Relaxed surfaces of LaZnSbO (P4/nmm)

Miller indices refer to the conventional cell with roughly a = 4.2 Å, c = 9.7 Å. A slab's termination, or an adsorbate's site, needn't be the most stable one. Unless it was free, the lattice is the bulk crystal's, which may come from another functional.

A (100) slab (4 La, 4 O, 4 Sb and 4 Zn atoms), relaxed in RPBE:
16
Lattice="4.2858 0 0 0 9.816 0 0 0 22.0687" pbc="T T F"
Sb 3.214 7.975 7.592
O 1.071 4.682 8.046
La 3.214 3.8 8.105
Zn 1.071 9.39 8.072
Sb 1.071 1.677 9.837
La 1.071 6.14 9.907
Zn 3.214 9.627 9.871
O 3.214 4.939 10.026
O 1.071 4.877 12.042
Zn 1.071 0.189 12.197
La 3.214 3.676 12.162
Sb 3.214 8.139 12.232
Zn 3.214 0.426 13.997
O 3.214 5.134 14.023
La 1.071 6.016 13.964
Sb 1.071 1.841 14.477

A (100) slab with OH added as an adsorbate (1 H, 8 La, 9 O, 8 Sb and 8 Zn atoms), relaxed in RPBE with the first 16 atoms held:
34
Lattice="8.5715 0 0 0 9.816 0 0 0 22.0687" pbc="T T F"
Sb 3.214 7.975 6.342
Sb 7.5 7.975 6.342
O 1.071 4.682 6.796
O 5.357 4.682 6.796
Zn 1.071 9.39 6.822
Zn 5.357 9.39 6.822
La 3.214 3.8 6.855
La 7.5 3.8 6.855
Sb 1.071 1.677 8.587
Sb 5.357 1.677 8.587
Zn 3.214 9.627 8.621
Zn 7.5 9.627 8.621
La 1.071 6.14 8.657
La 5.357 6.14 8.657
O 3.214 4.939 8.776
O 7.5 4.939 8.776
O 1.067 4.904 10.762
O 5.353 4.963 10.798
La 3.167 3.782 10.947
La 7.538 3.782 10.947
Zn 1.067 0.316 11.003
Zn 5.352 0.311 11
Sb 3.206 8.229 11.012
Sb 7.499 8.23 11.012
Zn 3.205 0.439 12.807
Zn 7.497 0.442 12.804
O 3.268 5.116 12.814
O 7.434 5.115 12.815
La 5.351 6.006 12.815
La 1.065 6.007 13.069
Sb 1.066 1.908 13.288
Sb 5.351 1.882 13.307
O 1.064 7.065 14.968
H 1.06 7.594 15.777

A (100) slab with OH added as an adsorbate (1 H, 8 La, 9 O, 8 Sb and 8 Zn atoms), relaxed in RPBE with the first 16 atoms held:
34
Lattice="8.5715 0 0 0 9.816 0 0 0 22.0687" pbc="T T F"
Sb 3.214 7.975 6.342
Sb 7.5 7.975 6.342
O 1.071 4.682 6.796
O 5.357 4.682 6.796
Zn 1.071 9.39 6.822
Zn 5.357 9.39 6.822
La 3.214 3.8 6.855
La 7.5 3.8 6.855
Sb 1.071 1.677 8.587
Sb 5.357 1.677 8.587
Zn 3.214 9.627 8.621
Zn 7.5 9.627 8.621
La 1.071 6.14 8.657
La 5.357 6.14 8.657
O 3.214 4.939 8.776
O 7.5 4.939 8.776
O 5.366 4.937 10.828
Sb 3.273 8.127 10.846
O 1.07 4.909 10.851
Zn 1.25 0.244 10.994
Zn 5.373 0.247 10.986
La 3.248 3.744 10.961
La 7.463 3.819 11.003
Sb 7.561 8.214 10.979
Zn 7.676 0.445 12.809
O 3.202 5.155 12.794
La 1.104 6.111 12.766
O 7.532 5.237 12.858
La 5.294 6.163 12.865
Sb 5.432 1.811 13.219
Zn 3.54 9.636 13.192
Sb 1.438 1.597 13.344
O 4.226 7.966 14.25
H 4.519 8.298 15.114

A (100) slab with OH added as an adsorbate (1 H, 8 La, 9 O, 8 Sb and 8 Zn atoms), relaxed in RPBE with the first 16 atoms held:
34
Lattice="8.5715 0 0 0 9.816 0 0 0 22.0687" pbc="T T F"
Sb 3.214 7.975 6.342
Sb 7.5 7.975 6.342
O 1.071 4.682 6.796
O 5.357 4.682 6.796
Zn 1.071 9.39 6.822
Zn 5.357 9.39 6.822
La 3.214 3.8 6.855
La 7.5 3.8 6.855
Sb 1.071 1.677 8.587
Sb 5.357 1.677 8.587
Zn 3.214 9.627 8.621
Zn 7.5 9.627 8.621
La 1.071 6.14 8.657
La 5.357 6.14 8.657
O 3.214 4.939 8.776
O 7.5 4.939 8.776
La 3.214 3.641 10.828
O 1.087 4.965 10.823
O 5.342 4.964 10.824
Zn 1.037 0.288 10.986
Zn 5.392 0.29 10.986
La 7.5 3.896 11.048
Sb 3.216 8.224 10.967
Sb 7.5 8.191 11.009
Zn 3.215 0.437 12.748
O 3.214 4.808 12.71
Zn 7.501 0.397 12.794
O 7.505 5.24 12.9
La 1.26 5.955 12.96
La 5.164 5.952 12.963
Sb 1.06 1.857 13.305
Sb 5.371 1.858 13.305
O 3.221 6.891 14.326
H 3.226 7.721 14.83

A (100) slab (8 La, 8 O, 8 Sb and 8 Zn atoms), relaxed in RPBE with the first 16 atoms held:
32
Lattice="8.5715 0 0 0 9.816 0 0 0 22.0687" pbc="T T F"
Sb 3.214 7.975 6.342
Sb 7.5 7.975 6.342
O 1.071 4.682 6.796
O 5.357 4.682 6.796
Zn 1.071 9.39 6.822
Zn 5.357 9.39 6.822
La 3.214 3.8 6.855
La 7.5 3.8 6.855
Sb 1.071 1.677 8.587
Sb 5.357 1.677 8.587
Zn 3.214 9.627 8.621
Zn 7.5 9.627 8.621
La 1.071 6.14 8.657
La 5.357 6.14 8.657
O 3.214 4.939 8.776
O 7.5 4.939 8.776
O 1.076 4.883 10.794
O 5.361 4.885 10.793
Zn 1.078 0.201 10.937
Zn 5.369 0.194 10.93
La 3.219 3.682 10.918
La 7.503 3.681 10.919
Sb 3.206 8.131 10.967
Sb 7.497 8.134 10.972
Zn 3.232 0.418 12.72
Zn 7.521 0.424 12.73
La 1.075 6.03 12.711
La 5.36 6.037 12.708
O 3.22 5.146 12.772
O 7.504 5.146 12.772
Sb 1.094 1.843 13.216
Sb 5.375 1.84 13.205
